Relaxed point defects in Cu2ZnSnS4 (Pmn21)

Each is one defect in a periodic cell, named by the atoms that it adds and removes. Nearby atoms may have rearranged, and its site needn't be the most stable one. Unless it was free, the lattice is the bulk crystal's, which may come from another functional.

One S vacancy (Cu16S31Sn8Zn8, charge -2), loosely relaxed in r2SCAN:
63
Lattice="7.6068 6.616 -6.3039 7.6068 -6.616 -6.3039 -7.6068 6.616 -6.3039" pbc="T T T"
S 5.72 7.606 -16.73
S 7.609 4.401 -16.493
Cu 5.731 5.502 -15.77
Sn 3.795 8.81 -15.721
S 5.658 5.584 -13.486
S 7.609 2.098 -13.409
S 3.803 2.218 -13.373
S 11.415 2.219 -13.373
S 1.862 5.558 -13.447
S 3.806 8.79 -13.243
Zn 3.731 4.457 -12.763
Cu 1.882 1.129 -12.714
Cu 13.338 1.129 -12.714
Cu 5.67 1.147 -12.588
Cu 9.548 1.148 -12.589
Sn 7.609 4.4 -12.626
Cu 1.892 7.693 -12.644
Cu 5.689 7.718 -12.568
Sn 0.002 4.401 -12.074
S 1.891 0.991 -10.426
S 3.832 4.438 -10.418
S 5.774 1.01 -10.322
S 9.442 1.011 -10.322
S 5.789 7.643 -10.293
S -1.83 7.676 -10.35
S 1.834 7.678 -10.35
S 7.609 -2.201 -10.159
S 3.82 -2.087 -10.249
S 11.397 -2.087 -10.249
S 7.609 4.445 -10.181
Cu 1.88 -1.112 -9.466
Zn 7.607 2.193 -9.484
Cu 5.662 5.48 -9.49
Sn 3.825 8.84 -9.497
Cu 5.756 -1.123 -9.422
Cu 9.459 -1.123 -9.42
Sn 3.816 2.194 -9.417
Cu -2.465 5.788 -9.367
Cu 2.47 5.789 -9.367
Zn 0.001 8.827 -9.429
Zn 0.002 1.552 -9.327
S 1.953 -1.031 -7.182
S 7.609 2.095 -7.155
S -5.573 5.6 -7.208
S 5.576 5.6 -7.206
S -2.139 5.675 -7.197
S 2.143 5.675 -7.197
S 7.61 -4.416 -7.101
S 5.75 -1.058 -7.146
S 0.001 1.968 -7.15
S 3.805 2.173 -6.94
Zn 3.881 -2.157 -6.461
Sn 7.609 4.446 -6.39
Sn 0.002 4.46 -6.42
Cu 1.92 1.104 -6.264
Cu 5.719 1.076 -6.339
Zn -3.812 4.41 -6.282
Zn 3.815 4.408 -6.283
S 3.779 -2.178 -4.116
S 1.822 1.028 -3.989
Cu 1.948 -1.135 -3.188
Sn 3.787 2.224 -3.193
Zn 0.001 2.267 -3.089

One S vacancy (Cu16S31Sn8Zn8, charge -1, atomic moments summing to 0.7 μB), relaxed in r2SCAN:
63
Lattice="7.6068 6.616 -6.3039 7.6068 -6.616 -6.3039 -7.6068 6.616 -6.3039" pbc="T T T"
S 5.712 7.623 -16.706
S 7.608 4.42 -16.507
Cu 5.722 5.504 -15.771
Sn 3.792 8.822 -15.746
S 1.869 5.547 -13.451
S 5.658 5.58 -13.485
S 7.609 2.107 -13.424
S 3.806 2.2 -13.361
S 11.412 2.2 -13.36
S 3.805 8.794 -13.307
Cu 1.872 1.134 -12.698
Cu 13.346 1.134 -12.697
Zn 3.736 4.445 -12.744
Cu 5.683 1.143 -12.583
Cu 9.535 1.145 -12.584
Sn 7.609 4.401 -12.63
Cu 1.903 7.682 -12.649
Cu 5.675 7.711 -12.574
Sn 0.002 4.403 -12.082
S 1.9 1.007 -10.403
S 3.826 4.449 -10.381
S -1.844 7.68 -10.355
S 1.847 7.68 -10.355
S 3.816 -2.1 -10.271
S 11.4 -2.1 -10.271
S 5.759 1.017 -10.311
S 9.457 1.018 -10.311
S 5.776 7.651 -10.3
S 7.608 -2.181 -10.195
S 7.609 4.447 -10.193
Cu 1.887 -1.111 -9.466
Zn 7.607 2.204 -9.487
Cu 5.674 5.493 -9.476
Zn 0.002 8.83 -9.451
Sn 3.823 8.845 -9.482
Cu 5.745 -1.128 -9.426
Cu 9.469 -1.128 -9.424
Sn 3.819 2.206 -9.441
Cu -2.403 5.771 -9.356
Cu 2.408 5.772 -9.356
Zn 0.004 1.619 -9.329
S 1.954 -1.037 -7.181
S 7.609 2.096 -7.15
S -5.622 5.594 -7.19
S 5.625 5.594 -7.189
S -2.072 5.651 -7.177
S 2.077 5.651 -7.177
S 7.609 -4.407 -7.112
S 5.744 -1.068 -7.148
S 0.002 1.984 -7.131
S 3.805 2.178 -7.003
Zn 3.879 -2.171 -6.441
Sn 0.003 4.422 -6.403
Sn 7.609 4.412 -6.37
Cu 1.935 1.097 -6.27
Cu 5.707 1.066 -6.344
Zn -3.819 4.411 -6.306
Zn 3.822 4.411 -6.306
S 3.785 -2.167 -4.078
S 1.833 1.036 -3.995
Cu 1.937 -1.123 -3.173
Sn 3.788 2.229 -3.179
Zn 0 2.27 -3.101

One Sn vacancy (Cu16S32Sn7Zn8, charge -4), relaxed in r2SCAN:
63
Lattice="7.6068 6.616 -6.3039 7.6068 -6.616 -6.3039 -7.6068 6.616 -6.3039" pbc="T T T"
S 5.753 7.662 -16.621
S 7.608 4.431 -16.493
Cu 5.701 5.515 -15.748
S 1.956 5.592 -13.459
S 5.644 5.598 -13.46
S 7.602 2.095 -13.409
S 3.805 2.193 -13.342
S 11.406 2.194 -13.342
S 3.801 8.8 -13.324
Sn 7.608 4.397 -12.662
Cu 5.672 0.999 -12.625
Cu 9.512 1.006 -12.63
Cu 1.911 1.1 -12.6
Cu 13.298 1.1 -12.603
Zn 3.8 4.409 -12.641
Cu 1.909 7.734 -12.602
Cu 5.781 7.797 -12.627
S 3.799 -2.113 -10.289
S 11.416 -2.113 -10.288
S 1.852 1.048 -10.315
S 5.735 1.008 -10.318
S 9.476 1.009 -10.322
S 3.795 4.508 -10.305
S 5.759 7.638 -10.323
S -1.845 7.652 -10.314
S 1.845 7.653 -10.318
S 7.608 -2.156 -10.236
S -0.001 4.434 -10.2
S 7.607 4.424 -10.209
Cu 5.761 -1.162 -9.476
Cu 9.455 -1.162 -9.475
Sn 3.809 2.227 -9.451
Zn 7.607 2.17 -9.52
Sn 11.406 2.226 -9.452
Sn 3.82 8.836 -9.482
Cu 1.907 -1.102 -9.443
Cu -1.897 5.504 -9.374
Cu 1.887 5.504 -9.381
Cu 5.71 5.506 -9.44
Zn 0.001 8.808 -9.446
Zn -0.001 2.21 -9.271
S 7.606 -4.55 -7.157
S 1.964 -1.018 -7.156
S 5.652 -1.022 -7.156
S 7.606 2.117 -7.157
S -5.633 5.558 -7.152
S 1.868 5.556 -7.153
S 5.64 5.557 -7.15
S 0.001 2.232 -7.07
S -1.852 5.549 -7.146
S 3.805 2.185 -7.019
Zn -3.608 4.477 -6.376
Zn 3.615 4.477 -6.373
Sn 7.607 -2.258 -6.326
Zn 3.81 -2.207 -6.337
Cu 5.695 1.117 -6.293
Cu 1.827 1.181 -6.323
Sn 7.611 4.411 -6.336
S 3.813 -2.109 -4
S 1.847 1.022 -4.019
Zn -0.001 2.368 -3.251
Sn 3.786 2.22 -3.178
Cu 1.897 -1.109 -3.138

One Sn vacancy (Cu16S32Sn7Zn8, charge -3, atomic moments summing to 0.8 μB), relaxed in r2SCAN:
63
Lattice="7.6068 6.616 -6.3039 7.6068 -6.616 -6.3039 -7.6068 6.616 -6.3039" pbc="T T T"
S 5.759 7.666 -16.616
S 7.607 4.435 -16.49
Cu 5.698 5.516 -15.75
S 1.958 5.59 -13.462
S 5.648 5.602 -13.458
S 7.605 2.108 -13.417
S 3.807 2.186 -13.339
S 11.404 2.186 -13.339
S 3.808 8.796 -13.323
Cu 5.682 1.007 -12.64
Cu 9.518 1.009 -12.643
Cu 1.908 1.103 -12.601
Cu 13.303 1.103 -12.602
Zn 3.801 4.409 -12.638
Sn 7.608 4.405 -12.647
Cu 1.912 7.732 -12.604
Cu 5.794 7.799 -12.633
S 7.607 -2.155 -10.264
S 3.804 -2.114 -10.278
S 11.41 -2.114 -10.279
S 1.848 1.05 -10.311
S 5.737 1.01 -10.319
S 9.476 1.009 -10.32
S 3.791 4.51 -10.296
S -1.848 7.646 -10.315
S 1.848 7.645 -10.316
S 5.762 7.642 -10.319
S -0.001 4.428 -10.215
S 7.607 4.426 -10.197
Cu 5.769 -1.163 -9.479
Cu 9.445 -1.164 -9.48
Sn 3.806 2.221 -9.454
Zn 7.607 2.17 -9.514
Sn 11.408 2.221 -9.454
Zn 0 8.81 -9.462
Sn 3.821 8.833 -9.483
Cu 1.909 -1.101 -9.446
Cu -1.883 5.487 -9.376
Cu 1.878 5.485 -9.377
Cu 5.709 5.506 -9.44
Zn 0 2.207 -9.273
S 7.606 -4.545 -7.154
S 1.959 -1.014 -7.154
S 5.649 -1.026 -7.158
S 7.606 2.114 -7.152
S -1.877 5.56 -7.159
S 1.882 5.562 -7.161
S 0 2.263 -7.062
S -5.627 5.56 -7.148
S 5.63 5.56 -7.148
S 3.797 2.181 -7.019
Zn -3.626 4.461 -6.355
Zn 3.63 4.461 -6.355
Sn 7.607 -2.253 -6.344
Zn 3.807 -2.207 -6.335
Cu 5.692 1.116 -6.298
Cu 1.812 1.183 -6.329
Sn 7.609 4.408 -6.332
S 3.816 -2.107 -3.993
S 1.844 1.026 -4.015
Sn 3.785 2.217 -3.179
Zn 0 2.375 -3.247
Cu 1.898 -1.11 -3.136

One interstitial S atom (Cu16S33Sn8Zn8, charge -2), loosely relaxed in r2SCAN:
65
Lattice="7.6068 6.616 -6.3039 7.6068 -6.616 -6.3039 -7.6068 6.616 -6.3039" pbc="T T T"
S 5.687 7.492 -16.622
S 7.631 4.407 -16.492
Cu 5.701 5.379 -15.754
S 2.285 5.794 -13.624
S 5.698 5.547 -13.485
S 7.617 2.101 -13.437
S 3.892 8.866 -13.358
S 3.778 2.206 -13.342
S 11.449 2.191 -13.336
Cu 9.542 1.102 -12.674
Zn 3.823 4.427 -12.66
Cu 13.277 1.048 -12.575
Cu 1.919 1.097 -12.599
Cu 5.682 1.187 -12.584
Sn 7.642 4.394 -12.645
Cu 5.707 7.689 -12.607
Cu 1.996 7.825 -12.636
S 0.801 4.839 -11.091
S 11.448 -2.204 -10.379
S 9.45 1.052 -10.397
S 1.953 7.796 -10.358
S 3.816 -2.066 -10.317
S 1.867 1.027 -10.329
S 5.77 1.048 -10.325
S 4.033 4.461 -10.333
S -1.799 7.631 -10.326
S 5.78 7.648 -10.335
S 7.637 4.417 -10.21
S 7.642 -2.199 -9.68
S -0.506 4.147 -9.717
Cu 9.662 -1.059 -9.605
Cu 1.9 -1.107 -9.463
Sn 3.814 2.215 -9.462
Zn 7.617 2.202 -9.493
Sn 11.417 2.181 -9.484
Cu 2.338 5.706 -9.527
Sn -3.768 8.786 -9.471
Zn 0.041 8.799 -9.46
Sn 3.893 8.913 -9.458
Cu 5.639 -1.045 -9.448
Zn -0.055 1.939 -9.354
Cu 5.825 5.545 -9.431
Cu -2.211 5.599 -9.377
S 2.08 5.643 -7.321
S 1.986 -1.064 -7.184
S 7.643 2.089 -7.152
S -5.659 5.568 -7.152
S 5.683 5.554 -7.174
S 7.584 -4.665 -7.091
Sn 7.705 -2.152 -7.103
S 5.506 -0.937 -7.144
S 0.031 1.95 -7.082
S -2.056 5.71 -7.137
S 3.812 2.183 -7.032
Zn 3.787 4.421 -6.416
Zn -3.767 4.462 -6.354
Zn 3.818 -2.22 -6.319
Cu 1.955 1.066 -6.29
Cu 5.722 1.154 -6.287
Sn 7.621 4.372 -6.323
Sn 0.03 4.411 -6.23
S 3.679 -2.157 -4.006
S 1.894 0.983 -4.02
Cu 1.855 -1.117 -3.112
Zn 0.041 2.09 -3.102

One interstitial S atom (Cu16S33Sn8Zn8, charge -1, atomic moments summing to 0.7 μB), loosely relaxed in r2SCAN:
65
Lattice="7.6068 6.616 -6.3039 7.6068 -6.616 -6.3039 -7.6068 6.616 -6.3039" pbc="T T T"
S 5.698 7.508 -16.646
S 7.634 4.405 -16.483
Cu 5.71 5.393 -15.758
S 2.216 5.747 -13.638
S 5.679 5.552 -13.491
S 7.618 2.101 -13.436
S 3.881 8.855 -13.368
S 3.781 2.2 -13.337
S 11.448 2.192 -13.334
Zn 3.822 4.419 -12.657
Cu 1.885 1.123 -12.62
Cu 9.542 1.135 -12.634
Cu 13.326 1.091 -12.616
Cu 5.687 1.223 -12.554
Sn 7.636 4.4 -12.637
Cu 5.664 7.664 -12.584
Cu 1.989 7.801 -12.645
S 0.831 4.727 -10.896
S 9.45 1.046 -10.365
S 1.961 7.782 -10.354
S 7.642 -2.189 -10.292
S 11.443 -2.191 -10.336
S 3.83 -2.057 -10.286
S 1.845 1.046 -10.333
S 5.765 1.049 -10.3
S 4.059 4.482 -10.328
S -1.797 7.613 -10.325
S 5.776 7.65 -10.319
S 7.656 4.426 -10.199
Cu 9.551 -1.119 -9.61
Cu 1.902 -1.095 -9.472
Cu 5.779 -1.115 -9.493
Sn 3.807 2.23 -9.471
Zn 7.613 2.213 -9.487
Sn 11.416 2.191 -9.5
S -0.524 4.132 -9.509
Cu 2.379 5.723 -9.455
Sn -3.757 8.789 -9.468
Zn 0.045 8.796 -9.462
Sn 3.892 8.918 -9.456
Cu 5.846 5.554 -9.408
Zn -0.075 1.874 -9.294
Cu -2.235 5.617 -9.312
S 7.6 -4.608 -7.223
S 1.983 -1.055 -7.193
S 5.519 -0.939 -7.209
S 2.065 5.644 -7.244
S 5.678 5.569 -7.155
S 7.642 2.095 -7.144
S -5.66 5.58 -7.14
S -2.076 5.718 -7.052
S 0.037 1.899 -6.992
S 3.814 2.194 -7.036
Sn 7.684 -2.131 -6.923
Sn -0.003 4.368 -6.571
Zn 3.81 4.409 -6.358
Zn 3.808 -2.212 -6.34
Cu 2.004 1.041 -6.261
Cu 5.719 1.146 -6.299
Zn -3.813 4.43 -6.305
Sn 7.617 4.375 -6.314
S 3.704 -2.144 -4.017
S 1.909 0.986 -4
Zn 0.049 2.215 -3.254
Cu 1.882 -1.113 -3.099

One interstitial Sn atom (Cu16S32Sn9Zn8, charge +1, atomic moments summing to 0.7 μB), relaxed in r2SCAN:
65
Lattice="7.6068 6.616 -6.3039 7.6068 -6.616 -6.3039 -7.6068 6.616 -6.3039" pbc="T T T"
S 5.741 7.629 -16.613
S 7.607 4.439 -16.489
Cu 5.731 5.505 -15.737
S 7.708 2.165 -13.495
S 1.937 5.584 -13.465
S 5.668 5.585 -13.466
S 3.803 2.27 -13.392
S 3.803 8.671 -13.388
S 11.409 2.157 -13.28
Cu 1.744 1.234 -12.656
Cu 5.864 1.229 -12.658
Cu 9.522 1.096 -12.573
Cu 13.298 1.097 -12.575
Sn 7.634 4.432 -12.629
Zn 3.803 4.486 -12.576
Cu 1.886 7.704 -12.588
Cu 5.719 7.704 -12.588
Sn 3.804 0.114 -11.442
S 3.802 -2.287 -10.274
S 11.409 -2.043 -10.262
S 9.471 1.014 -10.308
S 1.517 1.09 -10.307
S 6.09 1.086 -10.307
S 3.802 4.601 -10.266
S 1.831 7.607 -10.322
S 5.774 7.608 -10.322
S -1.852 7.667 -10.313
S 7.605 -2.178 -10.185
S -0.035 4.492 -10.191
S 7.637 4.493 -10.192
Cu 1.896 -1.061 -9.477
Cu 5.707 -1.065 -9.477
Sn 11.41 2.193 -9.525
Cu -1.938 5.535 -9.485
Zn 0.017 8.836 -9.522
Cu 9.48 -1.111 -9.432
Zn -0.205 2.329 -9.402
Sn 3.804 2.297 -9.414
Zn 7.809 2.33 -9.403
Cu 1.87 5.479 -9.427
Cu 5.732 5.481 -9.427
Sn 3.803 8.665 -9.392
S 7.505 -4.45 -7.191
S 1.973 -0.995 -7.182
S 5.632 -0.994 -7.181
S -5.677 5.562 -7.2
S -1.931 5.562 -7.2
S 1.955 5.604 -7.16
S 5.651 5.604 -7.16
S -0.013 2.125 -7.102
S 7.619 2.127 -7.102
S 3.802 2.246 -6.956
Zn -3.805 4.204 -6.448
Zn 3.803 -2.202 -6.35
Sn 7.578 -2.184 -6.324
Cu 1.918 1.131 -6.296
Cu 5.686 1.132 -6.296
Sn 0.038 4.402 -6.301
Sn 7.568 4.403 -6.301
Zn 3.803 4.46 -6.286
S 3.802 -2.122 -4.003
S 1.852 1.05 -4.009
Cu 1.934 -1.083 -3.181
Zn -0.017 2.219 -3.218
Sn 3.803 2.271 -3.24

Cu in place of one S atom (Cu17S31Sn8Zn8, charge -1), loosely relaxed in r2SCAN:
64
Lattice="7.6068 6.616 -6.3039 7.6068 -6.616 -6.3039 -7.6068 6.616 -6.3039" pbc="T T T"
S 5.786 7.603 -16.648
S 7.719 4.398 -16.409
Sn 3.861 8.829 -15.766
Cu 5.824 5.477 -15.732
S 1.962 5.528 -13.504
S 7.571 2.081 -13.405
S 5.69 5.613 -13.441
S 3.798 2.127 -13.336
S 11.371 2.448 -13.304
S 3.84 8.757 -13.338
Zn 3.834 4.363 -12.736
Cu 1.885 1.037 -12.611
Cu 5.683 1.046 -12.582
Cu 13.173 1.129 -12.628
Sn 7.606 4.397 -12.563
Cu 1.987 7.657 -12.568
Cu 5.768 7.79 -12.616
Cu 9.515 1.509 -12.463
S 3.819 4.412 -10.395
S 7.663 -2.187 -10.29
S 11.498 -2.159 -10.263
S 3.853 -2.103 -10.274
S 1.873 0.99 -10.313
S 5.797 1.011 -10.301
S 9.493 1.023 -10.29
S -1.813 7.62 -10.308
S 1.879 7.659 -10.267
S 5.785 7.676 -10.34
S -0.035 4.383 -10.234
S 7.566 4.443 -10.097
Cu 1.908 5.477 -9.895
Cu 9.534 -1.152 -9.497
Cu 5.79 -1.14 -9.466
Sn 3.826 2.162 -9.479
Cu 5.647 5.523 -9.473
Sn -3.776 8.773 -9.457
Zn 0.003 8.853 -9.455
Cu 1.964 -1.125 -9.381
Zn 0.036 2.161 -9.447
Zn 7.62 2.19 -9.361
Cu -1.888 5.492 -9.407
Sn 3.848 8.868 -9.437
S 4.549 6.018 -7.501
Cu 2.376 5.798 -7.328
S 7.553 -4.617 -7.161
S 5.713 -1.005 -7.177
S 1.913 -0.95 -7.106
S 7.728 2.064 -7.081
S 0.034 2.228 -7.132
S -5.63 5.516 -7.1
S -1.916 5.543 -7.137
S 3.851 2.103 -7.024
Sn 0.303 4.628 -6.486
Sn 7.608 -2.308 -6.381
Zn 3.811 -1.992 -6.272
Cu 5.805 1.137 -6.294
Cu 1.873 1.183 -6.266
Zn -3.778 4.388 -6.321
Sn 7.37 4.482 -6.336
Zn 4.321 4.2 -6.21
S 1.87 0.998 -3.994
S 3.801 -2.097 -3.935
Zn 0.037 2.243 -3.221
Cu 1.889 -1.132 -3.06

Cu in place of one S atom (Cu17S31Sn8Zn8, charge -3), loosely relaxed in r2SCAN:
64
Lattice="7.6068 6.616 -6.3039 7.6068 -6.616 -6.3039 -7.6068 6.616 -6.3039" pbc="T T T"
S 5.906 7.5 -16.585
S 7.749 4.37 -16.372
Cu 5.83 5.394 -15.697
S 3.851 8.776 -13.603
S 7.55 2.082 -13.455
S 1.962 5.503 -13.492
S 3.779 2.112 -13.35
S 5.672 5.584 -13.435
Cu 5.741 7.848 -12.755
Zn 3.822 4.344 -12.711
Cu 2.059 7.698 -12.674
Cu 1.857 1.038 -12.617
Cu 5.678 1.061 -12.582
Cu 13.275 1.081 -12.601
Sn 7.614 4.395 -12.578
Cu 9.357 1.443 -12.398
S 11.384 2.395 -12.426
S 5.805 7.665 -10.499
S 3.864 -2.114 -10.396
S 3.8 4.413 -10.377
S 1.916 7.642 -10.386
S 7.66 -2.201 -10.295
S 11.501 -2.16 -10.293
S 1.887 0.99 -10.315
S 5.797 1.017 -10.3
S -1.783 7.658 -10.337
S 9.367 0.929 -10.194
S -0.056 4.361 -10.242
S 7.545 4.435 -10.105
Cu 1.879 5.492 -9.921
Sn 11.458 2.279 -9.837
Cu 5.751 -1.169 -9.519
Cu 9.528 -1.223 -9.457
Sn 3.831 2.161 -9.486
Cu 5.629 5.589 -9.54
Sn -3.763 8.774 -9.482
Zn 0.121 8.783 -9.527
Cu 2.041 -1.152 -9.428
Zn 0.048 2.141 -9.44
Cu -1.803 5.57 -9.358
Zn 7.61 2.194 -9.347
Sn 3.906 8.866 -9.174
S 4.555 6.113 -7.557
Cu 2.38 5.868 -7.357
S 7.549 -4.607 -7.212
S 5.659 -1.052 -7.205
S 1.945 -0.974 -7.134
S 7.718 2.052 -7.073
S 0.081 2.262 -7.143
S -5.739 5.499 -7.057
S -1.906 5.551 -7.108
S 3.867 2.162 -7.032
Sn 0.326 4.667 -6.483
Sn 7.584 -2.311 -6.393
Zn -3.812 4.313 -6.374
Cu 5.787 1.088 -6.333
Cu 1.903 1.168 -6.292
Sn 7.314 4.423 -6.262
Zn 4.446 4.278 -6.25
Zn 3.785 -1.944 -6.077
S 1.862 1.035 -4.01
S 3.789 -1.843 -3.748
Zn -0.045 2.207 -3.308
Cu 1.779 -1.068 -3.002

Cu in place of one Sn atom (Cu17S32Sn7Zn8, charge -3), relaxed in r2SCAN:
64
Lattice="7.6068 6.616 -6.3039 7.6068 -6.616 -6.3039 -7.6068 6.616 -6.3039" pbc="T T T"
S 5.755 7.667 -16.624
S 7.607 4.436 -16.496
Cu 5.703 5.517 -15.752
S 1.95 5.583 -13.475
S 5.649 5.6 -13.464
S 7.6 2.099 -13.425
S 3.81 2.185 -13.345
S 11.396 2.183 -13.344
S 3.798 8.797 -13.332
Sn 7.607 4.396 -12.657
Cu 5.68 1.011 -12.615
Cu 9.504 1.014 -12.625
Cu 1.905 1.113 -12.607
Cu 13.303 1.114 -12.607
Zn 3.801 4.41 -12.641
Cu 1.908 7.723 -12.602
Cu 5.755 7.788 -12.62
S 7.606 -2.157 -10.299
S 3.799 -2.107 -10.293
S 11.414 -2.106 -10.293
S 5.741 1.014 -10.319
S 9.471 1.015 -10.323
S 1.851 1.051 -10.319
S 3.793 4.516 -10.299
S -1.851 7.647 -10.313
S 1.851 7.646 -10.314
S 5.758 7.649 -10.323
S -0.002 4.439 -10.192
S 7.606 4.428 -10.206
Cu 5.763 -1.153 -9.47
Cu 9.449 -1.15 -9.472
Sn 3.809 2.23 -9.459
Zn 7.607 2.181 -9.512
Sn 11.404 2.229 -9.461
Zn 0.001 8.813 -9.467
Sn 3.816 8.844 -9.483
Cu 1.904 -1.099 -9.449
Cu -1.893 5.499 -9.379
Cu 1.885 5.499 -9.379
Cu 5.709 5.511 -9.447
Zn 0 2.216 -9.328
S 7.605 -4.518 -7.17
S 1.958 -1.017 -7.161
S 5.656 -1.033 -7.17
S 7.606 2.113 -7.151
S -5.647 5.571 -7.159
S 5.649 5.571 -7.158
S 0 2.219 -7.09
S -1.85 5.528 -7.128
S 1.851 5.527 -7.128
S 3.808 2.181 -7.027
Zn -3.66 4.459 -6.369
Zn 3.662 4.459 -6.369
Zn 3.806 -2.208 -6.337
Sn 7.607 -2.243 -6.314
Cu 5.697 1.107 -6.296
Cu 1.851 1.17 -6.316
Cu 0 4.369 -6.294
Sn 7.608 4.403 -6.333
S 3.813 -2.101 -3.996
S 1.847 1.032 -4.02
Sn 3.789 2.227 -3.18
Zn 0 2.353 -3.248
Cu 1.895 -1.105 -3.144

Cu in place of one Sn atom (Cu17S32Sn7Zn8, charge -2, atomic moments summing to 0.9 μB), relaxed in r2SCAN:
64
Lattice="7.6068 6.616 -6.3039 7.6068 -6.616 -6.3039 -7.6068 6.616 -6.3039" pbc="T T T"
S 5.755 7.665 -16.62
S 7.606 4.438 -16.493
Cu 5.699 5.515 -15.755
S 1.948 5.58 -13.474
S 5.647 5.594 -13.463
S 7.607 2.109 -13.431
S 3.809 2.175 -13.343
S 11.405 2.187 -13.344
S 3.808 8.794 -13.333
Cu 5.694 1.025 -12.634
Cu 9.514 1.038 -12.632
Cu 1.901 1.112 -12.605
Cu 13.305 1.112 -12.607
Zn 3.797 4.405 -12.638
Sn 7.604 4.4 -12.647
Cu 1.912 7.724 -12.605
Cu 5.756 7.774 -12.615
S 7.61 -2.167 -10.304
S 3.805 -2.108 -10.298
S 11.407 -2.106 -10.295
S 1.848 1.05 -10.313
S 5.744 1.018 -10.323
S 9.471 1.02 -10.322
S 3.79 4.515 -10.291
S -1.853 7.641 -10.313
S 1.853 7.641 -10.314
S 5.757 7.647 -10.312
S 0 4.441 -10.198
S 7.606 4.431 -10.199
Cu 5.764 -1.151 -9.478
Cu 1.906 -1.102 -9.452
Cu 9.45 -1.147 -9.476
Sn 3.807 2.225 -9.466
Zn 7.608 2.187 -9.506
Sn 11.406 2.226 -9.465
Zn 0.001 8.815 -9.476
Sn 3.812 8.841 -9.484
Cu -1.887 5.492 -9.38
Cu 1.885 5.494 -9.377
Cu 5.708 5.507 -9.443
Zn -0.003 2.216 -9.345
S 7.604 -4.518 -7.164
S 1.952 -1.012 -7.159
S 5.661 -1.034 -7.172
S -5.627 5.57 -7.154
S 5.628 5.569 -7.153
S 7.605 2.109 -7.147
S -0.012 2.219 -7.091
S -1.814 5.536 -7.134
S 1.822 5.554 -7.13
S 3.795 2.184 -7.03
Zn -3.65 4.45 -6.369
Zn 3.649 4.458 -6.366
Zn 3.808 -2.203 -6.336
Sn 7.607 -2.243 -6.319
Cu 5.689 1.109 -6.3
Cu 1.841 1.168 -6.31
Cu 0.005 4.374 -6.306
Sn 7.607 4.402 -6.329
S 3.814 -2.101 -3.989
S 1.846 1.034 -4.007
Sn 3.793 2.227 -3.181
Zn -0.004 2.343 -3.235
Cu 1.896 -1.108 -3.14

Zn in place of one S atom (Cu16S31Sn8Zn9, charge +2), loosely relaxed in r2SCAN:
64
Lattice="7.6068 6.616 -6.3039 7.6068 -6.616 -6.3039 -7.6068 6.616 -6.3039" pbc="T T T"
S 5.737 7.638 -16.625
S 7.605 4.435 -16.5
Cu 5.71 5.498 -15.794
S 1.971 5.62 -13.471
S 5.694 5.577 -13.511
S 7.605 2.087 -13.444
S 3.828 2.191 -13.328
S 11.383 2.191 -13.328
S 3.818 8.847 -13.344
Cu 1.908 1.136 -12.628
Cu 5.699 1.105 -12.595
Cu 9.51 1.105 -12.594
Cu 13.3 1.135 -12.629
Sn 7.607 4.339 -12.582
Zn 3.783 4.417 -12.625
Cu 1.932 7.761 -12.601
Cu 5.395 7.522 -12.474
S 3.809 -2.087 -10.283
S 11.402 -2.086 -10.282
S 1.87 1.022 -10.32
S 5.763 1.041 -10.314
S 9.45 1.042 -10.314
S 3.802 4.535 -10.288
S 1.858 7.65 -10.317
S -1.856 7.65 -10.317
S 5.769 7.674 -10.278
S 7.604 -2.104 -10.197
S 0 4.483 -10.199
S 7.606 4.458 -10.165
Zn 0.001 2.237 -9.807
Cu 1.895 -1.119 -9.491
Cu 9.503 -1.099 -9.452
Zn 7.607 2.222 -9.463
Sn 3.827 2.252 -9.492
Sn 11.388 2.25 -9.492
Zn 0.001 8.826 -9.491
Sn -3.779 8.868 -9.463
Sn 3.78 8.868 -9.462
Cu 5.704 -1.096 -9.45
Cu -1.903 5.528 -9.42
Cu 1.903 5.529 -9.419
Cu 5.708 5.512 -9.438
S 1.91 -1.038 -7.208
S 5.632 -0.993 -7.167
S -5.658 5.609 -7.158
S -1.914 5.593 -7.152
S 1.912 5.593 -7.151
S 5.654 5.609 -7.159
S 7.606 -4.468 -7.13
Zn -0.002 1.592 -7.107
S 7.606 2.112 -7.119
S 3.786 2.231 -7.041
Sn -0.002 4.263 -6.35
Zn 3.82 -2.199 -6.322
Sn 7.605 -2.165 -6.346
Cu 5.672 1.149 -6.296
Sn 7.604 4.406 -6.325
Zn -3.784 4.478 -6.325
Zn 3.78 4.477 -6.323
Cu 2.208 0.908 -6.171
S 3.803 -2.081 -3.984
S 1.836 1.06 -3.974
Zn -0.001 2.317 -3.164
Cu 1.897 -1.103 -3.133
